Relaxed structures: R-3m PtCoO2(01-12) on P63/mmc InGaO3(11-20)

4 cells of PtCoO2(01-12) on 1 of InGaO3(11-20), with [2-1-10] along [1-100]; the film is strained by +2.2% and −2.4% in the plane and +0.4% along its normal. The learned potential PET-MAD placed the film on the substrate, for up to three pairs of terminations. DFT then relaxed up to 6 Å on each side of the interface, with the rest of the substrate held and the rest of the film rigid, and the same atoms of each slab alone.

The interface (20 Co, 22 Ga, 22 In, 106 O and 20 Pt atoms), relaxed in r2SCAN+rVV10:
190
Lattice="5.753 0 0 0 12.0271 0 0 0 43.2" pbc="T T F"
O 4.141 1.071 7.211
O 3.847 4.84 7.163
O 1.613 7.084 7.211
O 1.907 10.853 7.167
O 0.245 3.335 7.27
O 5.511 9.346 7.268
Ga 4.187 2.96 7.444
In 0.028 5.654 7.368
Ga 1.568 8.974 7.444
In 5.726 11.667 7.368
In 2.872 0.064 8.787
O 0.965 1.006 8.807
In 2.881 6.08 8.786
O 4.788 7.021 8.807
O 2.98 2.9 8.912
Ga 1.085 2.981 8.899
O 2.774 8.911 8.912
Ga 4.669 8.995 8.898
O 1.109 4.961 9.072
O 4.646 10.973 9.072
O 0.05 2.939 10.533
O 3.876 4.973 10.528
O 5.703 8.95 10.532
O 1.877 10.986 10.528
In 5.741 0.053 10.578
O 3.823 1.057 10.582
Ga 3.882 3.018 10.594
In 0.012 6.068 10.578
O 1.93 7.071 10.582
Ga 1.872 9.032 10.594
In 2.877 0 12.215
O 0.959 1.052 12.215
Ga 0.959 3.007 12.215
O 2.877 3.007 12.215
O 0.959 4.962 12.215
In 2.877 6.014 12.215
O 4.794 7.065 12.215
O 2.877 9.02 12.215
Ga 4.794 9.02 12.215
O 4.794 10.976 12.215
In 0 0 13.876
O 3.835 1.052 13.876
O 0 3.007 13.876
Ga 3.835 3.007 13.876
O 3.835 4.962 13.876
In 0 6.014 13.876
O 1.918 7.065 13.876
O 0 9.02 13.876
Ga 1.918 9.02 13.876
O 1.918 10.976 13.876
In 2.877 0 15.537
O 0.959 1.052 15.537
Ga 0.959 3.007 15.537
O 2.877 3.007 15.537
O 0.959 4.962 15.537
In 2.877 6.014 15.537
O 4.794 7.065 15.537
O 2.877 9.02 15.537
Ga 4.794 9.02 15.537
O 4.794 10.976 15.537
In 0 0 17.198
O 3.835 1.052 17.198
O 0 3.007 17.198
Ga 3.835 3.007 17.198
O 3.835 4.962 17.198
In 0 6.014 17.198
O 1.918 7.065 17.198
O 0 9.02 17.198
Ga 1.918 9.02 17.198
O 1.918 10.976 17.198
In 2.877 0 18.858
O 0.959 1.052 18.858
Ga 0.959 3.007 18.858
O 2.877 3.007 18.858
O 0.959 4.962 18.858
In 2.877 6.014 18.858
O 4.794 7.065 18.858
O 2.877 9.02 18.858
Ga 4.794 9.02 18.858
O 4.794 10.976 18.858
O 0.017 3.042 20.471
Ga 3.847 2.98 20.515
O 3.823 4.925 20.489
In 5.726 5.994 20.515
Ga 1.905 8.993 20.515
O 5.736 9.056 20.472
O 1.929 10.938 20.488
In 0.026 12.008 20.515
O 3.856 1.043 20.587
O 1.896 7.057 20.587
O 1.187 0.971 22.047
O 4.564 6.985 22.047
Ga 0.957 3.018 22.094
Ga 4.795 9.031 22.094
O 2.826 3.232 22.173
O 2.925 9.246 22.174
O 0.88 5.025 22.318
In 2.848 5.841 22.275
O 4.871 11.039 22.317
In 2.904 11.856 22.273
O 5.467 2.491 23.269
O 0.283 8.505 23.27
In 0.013 0.384 23.774
Ga 3.794 2.953 23.768
In 5.737 6.397 23.774
Ga 1.955 8.968 23.768
O 3.507 1.015 24.037
O 2.242 7.029 24.037
O 4.217 4.825 24.239
O 1.531 10.839 24.241
O 2.853 3.144 25.554
O 2.891 9.158 25.556
O 0.019 3.165 25.715
O 5.724 9.178 25.715
Co 4.306 4.265 26.104
Co 1.437 10.278 26.104
Pt 2.856 1.263 26.201
Co 1.41 4.218 26.183
Pt 2.888 7.277 26.201
Co 4.334 10.232 26.184
Pt 0.012 1.289 26.272
Pt 5.732 7.302 26.271
O 2.867 5.365 26.682
O 5.738 5.36 26.709
O 0.006 11.374 26.709
O 2.877 11.378 26.683
O 1.447 3.76 27.989
O 4.306 3.759 27.964
O 1.437 9.773 27.965
O 4.296 9.773 27.99
Pt 1.464 1.857 28.522
Co 2.876 4.864 28.504
Co 5.742 4.859 28.515
Pt 4.279 7.871 28.522
Co 0.001 10.873 28.515
Co 2.867 10.878 28.504
Pt 4.306 1.869 28.562
Pt 1.438 7.883 28.562
O 1.432 5.97 29.068
O 4.304 5.968 29.059
O 1.439 11.982 29.059
O 4.311 11.984 29.068
O 2.873 4.348 30.334
O 5.747 4.347 30.339
O 2.87 10.361 30.335
O 5.749 10.361 30.339
Pt 2.872 2.445 30.877
Pt 5.748 2.445 30.877
Co 1.433 5.453 30.878
Co 4.31 5.453 30.878
Pt 2.872 8.459 30.877
Pt 5.748 8.459 30.877
Co 1.433 11.466 30.878
Co 4.31 11.466 30.878
O 2.872 0.541 31.41
O 5.748 0.541 31.41
O 2.872 6.555 31.41
O 5.748 6.555 31.41
O 1.434 4.925 32.679
O 4.31 4.925 32.679
O 1.434 10.939 32.679
O 4.31 10.939 32.679
Co 2.871 0.007 33.231
Co 5.748 0.007 33.231
Pt 1.433 3.016 33.187
Pt 4.309 3.016 33.187
Co 2.871 6.02 33.231
Co 5.748 6.02 33.231
Pt 1.433 9.03 33.187
Pt 4.309 9.03 33.187
O 1.434 1.11 33.749
O 4.31 1.11 33.749
O 1.434 7.123 33.749
O 4.31 7.123 33.749
O 2.871 5.506 35.058
O 5.747 5.506 35.058
O 2.871 11.52 35.058
O 5.747 11.52 35.058
Co 1.433 0.669 35.547
Co 4.309 0.669 35.547
Pt 2.869 3.564 35.493
Pt 5.746 3.564 35.493
Co 1.433 6.683 35.547
Co 4.309 6.683 35.547
Pt 2.869 9.578 35.493
Pt 5.746 9.578 35.493
O 2.87 1.708 36.079
O 5.746 1.708 36.079
O 2.87 7.722 36.079
O 5.746 7.722 36.079

The strained slab of R-3m PtCoO2(01-12) alone (20 Co, 40 O and 20 Pt atoms), relaxed in r2SCAN+rVV10:
80
Lattice="5.753 0 0 0 12.0271 0 0 0 24" pbc="T T F"
O 2.868 3.108 6.768
O 5.744 3.109 6.769
O 2.868 9.122 6.769
O 5.744 9.122 6.768
Co 1.43 4.142 7.308
Co 4.306 4.142 7.308
Co 1.429 10.155 7.308
Co 4.306 10.155 7.308
Pt 2.868 1.249 7.36
Pt 5.744 1.249 7.36
Pt 2.868 7.262 7.36
Pt 5.745 7.262 7.36
O 2.868 5.317 7.811
O 5.744 5.316 7.811
O 2.868 11.33 7.811
O 5.744 11.331 7.811
O 1.43 3.719 9.119
O 4.306 3.719 9.119
O 1.43 9.733 9.119
O 4.306 9.732 9.119
Co 2.868 4.827 9.633
Co 5.745 4.827 9.633
Co 2.868 10.841 9.633
Co 5.744 10.841 9.633
Pt 1.43 1.824 9.673
Pt 4.306 1.824 9.673
Pt 1.43 7.837 9.673
Pt 4.306 7.837 9.673
O 1.43 5.933 10.19
O 4.306 5.933 10.19
O 1.43 11.946 10.19
O 4.306 11.947 10.19
O 2.868 4.309 11.464
O 5.744 4.309 11.464
O 2.868 10.323 11.464
O 5.744 10.323 11.464
Pt 2.868 2.406 12.002
Pt 5.744 2.406 12.002
Co 1.43 5.413 12.003
Co 4.306 5.413 12.003
Pt 2.868 8.419 12.002
Pt 5.744 8.419 12.002
Co 1.43 11.427 12.003
Co 4.306 11.427 12.003
O 2.868 0.502 12.536
O 5.745 0.502 12.536
O 2.868 6.515 12.536
O 5.745 6.515 12.536
O 1.43 4.886 13.804
O 4.306 4.886 13.804
O 1.43 10.899 13.804
O 4.306 10.899 13.804
Pt 1.429 2.976 14.312
Pt 4.305 2.976 14.312
Pt 1.429 8.99 14.312
Pt 4.305 8.99 14.312
Co 2.867 5.981 14.356
Co 5.744 5.981 14.356
Co 2.867 11.994 14.356
Co 5.744 11.994 14.356
O 1.43 1.07 14.874
O 4.307 1.07 14.874
O 1.43 7.083 14.874
O 4.307 7.083 14.874
O 2.867 5.466 16.183
O 5.743 5.466 16.183
O 2.867 11.48 16.183
O 5.743 11.48 16.183
Pt 2.866 3.525 16.618
Pt 5.742 3.525 16.618
Pt 2.866 9.538 16.618
Pt 5.742 9.538 16.618
Co 1.429 0.629 16.672
Co 4.306 0.629 16.672
Co 1.429 6.643 16.672
Co 4.306 6.643 16.672
O 2.866 1.669 17.204
O 5.742 1.669 17.204
O 2.866 7.682 17.204
O 5.742 7.682 17.204
